Relaxed surfaces of Ba4Se3 (R-3m)

Miller indices refer to the conventional cell with roughly a = 4.6 Å, c = 46.2 Å. A slab's termination, or an adsorbate's site, needn't be the most stable one. Unless it was free, the lattice is the bulk crystal's, which may come from another functional.

A (1 3 -4 10) slab (40 Ba and 30 Se atoms, net moment 3.3 μB), relaxed in r2SCAN+rVV10 with the first 47 atoms held:
70
Lattice="16.3684 0 0 -3.9757 16.3152 0 0 0 31.5291" pbc="T T F"
Ba 4.353 10.367 12.25
Se 7.875 3.913 12.323
Ba 7.514 13.797 12.42
Se 11.06 7.349 12.499
Ba 14.634 0.907 12.585
Se -2.127 10.783 12.673
Ba 3.027 14.698 13.337
Se 6.55 8.244 13.411
Ba 10.165 1.812 13.507
Se 9.735 11.679 13.586
Ba 13.309 5.237 13.672
Ba 0.101 8.667 13.842
Se -3.452 15.113 13.761
Ba 5.678 2.713 14.425
Se 5.225 12.574 14.498
Ba 8.839 6.143 14.595
Se 8.41 16.009 14.674
Se 15.567 3.129 14.848
Ba 11.984 9.568 14.76
Ba -1.224 12.997 14.929
Ba 4.353 7.044 15.512
Se 7.875 0.589 15.586
Ba 7.514 10.473 15.682
Se 11.06 4.025 15.761
Ba 10.659 13.898 15.847
Se 14.242 7.459 15.936
Ba 1.426 1.012 16.017
Ba 3.027 11.374 16.6
Se 6.55 4.92 16.673
Se 9.735 8.355 16.849
Ba 6.189 14.803 16.77
Ba 13.309 1.914 16.935
Se 12.916 11.789 17.023
Ba 0.101 5.343 17.104
Ba 1.702 15.704 17.687
Se 5.225 9.25 17.761
Ba 8.839 2.819 17.857
Se 8.41 12.686 17.936
Ba 11.984 6.244 18.022
Se 11.591 16.12 18.111
Ba -1.224 9.673 18.192
Se 3.899 13.581 18.848
Ba 7.514 7.149 18.944
Se 11.06 0.701 19.024
Ba 10.659 10.575 19.11
Se 14.242 4.135 19.198
Ba -2.549 14.004 19.279
Ba 6.083 9.288 8.144
Se 7.954 7.195 9.305
Ba 4.332 13.638 9.266
Se 6.625 11.577 10.161
Ba 6.932 1.508 10.381
Ba 10.231 5.167 10.453
Ba 5.667 6.122 11.216
Se 5.272 15.863 11.265
Ba 8.96 9.498 11.445
Se 12.416 3.059 11.551
Ba 6.108 11.403 19.84
Se 9.749 5.015 20.13
Ba 9.351 14.979 20.095
Ba 0.184 1.94 20.253
Se 12.846 8.498 20.315
Se 8.364 9.341 21.064
Ba 12.018 2.853 21.17
Se 11.562 12.882 21.339
Ba -1.496 6.353 21.41
Se 14.313 0.872 22.226
Ba 10.487 7.328 22.155
Ba 13.714 10.845 22.402
Ba 12.329 15.126 23.366
